Relaxed structures from a DFT study of a free-standing (101) film of 16 cation layers cut from polar orthorhombic (Pca21) ZrO2; polar axis c, bare, faces named by its polarization as cut

They can include metastable forms, forms that only their symmetry keeps from distorting, and reference structures, such as a clean host or a free molecule. Many lattices were held, and may come from another functional. Learned potentials proposed many of the starting structures, and made any amorphous part.

A film (64 O and 32 Zr atoms), relaxed in r2SCAN+rVV10:
96
Lattice="5.0622 0 0 0 7.3253 0 0 0 42.5" pbc="T T F"
O 1.963 5.798 7.008
O 4.56 2.812 7.273
Zr 1.075 0.049 7.774
O 1.959 1.961 7.752
Zr 0.965 4.07 7.76
O 4.743 5.699 7.859
Zr 3.59 2.279 8.957
O 4.626 0.535 9.137
O 2.414 4.166 9.266
O 2.107 7.126 9.48
Zr 3.733 5.809 9.574
O 4.979 3.803 9.662
O 2.643 2.133 10.948
O 4.995 6.056 11.121
Zr 1.368 3.747 11.237
Zr 1.33 0.252 11.394
O 2.511 5.522 11.511
O 0.207 1.914 11.572
O 2.651 0.377 12.939
O 0.071 4.069 12.88
Zr 3.906 2.029 13.072
Zr 3.892 5.68 13.075
O 2.575 3.586 13.211
O 0.113 7.314 13.3
O 0.063 2.18 14.723
O 2.584 5.785 14.699
Zr 1.378 0.133 14.935
Zr 1.341 3.807 14.885
O 2.592 1.792 15.112
O 0.06 5.43 15.09
O 0.078 0.287 16.536
O 2.599 3.951 16.537
Zr 3.888 1.931 16.716
Zr 3.869 5.573 16.721
O 0.072 3.569 16.909
O 2.605 7.21 16.891
O 2.61 2.064 18.343
O 0.08 5.735 18.347
Zr 1.336 0.048 18.533
Zr 1.358 3.708 18.53
O 0.082 1.688 18.718
O 2.61 5.349 18.721
O 2.616 0.194 20.158
O 0.08 3.857 20.158
Zr 3.868 1.834 20.344
Zr 3.891 5.497 20.343
O 2.61 3.47 20.527
O 0.085 7.136 20.527
O 0.079 1.983 21.974
O 2.617 5.642 21.973
Zr 1.336 3.618 22.156
Zr 1.36 7.281 22.158
O 2.611 1.596 22.342
O 0.084 5.259 22.342
O 0.078 0.104 23.779
O 2.613 3.765 23.783
Zr 3.888 1.745 23.971
Zr 3.867 5.404 23.967
O 0.077 3.389 24.158
O 2.609 7.043 24.153
O 2.602 1.884 25.591
O 0.073 5.568 25.61
Zr 1.356 3.522 25.785
Zr 1.337 7.205 25.78
O 0.066 1.502 25.965
O 2.608 5.165 25.965
O 2.589 0.023 27.411
O 0.06 3.661 27.39
Zr 3.871 1.645 27.616
Zr 3.907 5.32 27.566
O 2.593 3.273 27.777
O 0.051 6.993 27.802
O 2.643 5.464 29.2
O 0.044 1.868 29.29
Zr 1.374 3.424 29.428
Zr 1.359 7.098 29.427
O 2.601 1.383 29.62
O 0.118 5.076 29.563
O 2.736 3.539 30.929
O 5.04 7.256 30.99
Zr 3.858 5.201 31.107
Zr 3.897 1.706 31.264
O 2.461 6.722 31.38
O 0.11 3.319 31.554
O 2.445 1.649 32.84
Zr 1.2 6.97 32.928
O 4.637 5.651 33.021
O 4.943 1.287 33.237
O 2.093 4.92 33.364
Zr 1.056 3.175 33.544
O 2.21 7.08 34.644
Zr 3.494 1.384 34.742
O 4.486 3.491 34.748
Zr 3.604 5.405 34.726
O 2.025 2.642 35.228
O 4.494 6.981 35.492
